Relaxed crystal structures

Mn3Pd (P-4m2), relaxed in r2SCAN:
{"group": "P-4m2", "cell": {"a": 3.799, "c": 4.1}, "sites": [["Mn", "1a", 0, 0, 0], ["Mn", "2g", 0, 0.5, 0.478], ["Pd", "1b", 0.5, 0.5, 0]]}

Mn3Pd (P63/mmc), relaxed in r2SCAN:
{"group": "P6_3/mmc", "cell": {"a": 5.474, "c": 4.523}, "sites": [["Pd", "2c", "1/3", "2/3", 0.25], ["Mn", "6h", 0.8318, 0.6636, 0.25]]}

Mn3Pd (P63/mmc), relaxed in r2SCAN:
{"group": "P6_3/mmc", "cell": {"a": 5.484, "c": 8.982}, "sites": [["Pd", "2a", 0, 0, 0], ["Pd", "2c", "1/3", "2/3", 0.25], ["Mn", "6g", 0.5, 0, 0], ["Mn", "6h", 0.8352, 0.6704, 0.25]]}

Mn3Pd (Pmmn), relaxed in r2SCAN:
{"group": "Pmmn", "origin": 2, "cell": {"a": 7.675, "b": 3.775, "c": 4.066}, "sites": [["Pd", "2a", 0.25, 0.25, 0.757], ["Mn", "2b", 0.25, 0.75, 0.2746], ["Mn", "4f", 0.0015, 0.25, 0.237]]}

Mn4Pd (I4/m), relaxed in r2SCAN:
{"group": "I4/m", "cell": {"a": 6.409, "c": 3.575}, "sites": [["Pd", "2a", 0, 0, 0], ["Mn", "8h", 0.1992, 0.4039, 0]]}

Mn3Pd (Pm-3n), relaxed in r2SCAN:
{"group": "Pm-3n", "cell": {"a": 4.904}, "sites": [["Pd", "2a", 0, 0, 0], ["Mn", "6c", 0.25, 0, 0.5]]}

Mn3Pd (R-3m), relaxed in r2SCAN:
{"group": "R-3m", "cell": {"a": 5.484, "c": 20.268}, "sites": [["Pd", "3a", 0, 0, 0], ["Pd", "6c", 0, 0, 0.2231], ["Mn", "9e", 0.5, 0, 0], ["Mn", "18h", 0.5019, 0.4981, 0.2217]]}

Mn2Pd (Fd-3m), relaxed in r2SCAN:
{"group": "Fd-3m", "origin": 2, "cell": {"a": 7.072}, "sites": [["Pd", "8a", 0.125, 0.125, 0.125], ["Mn", "16d", 0.5, 0.5, 0.5]]}
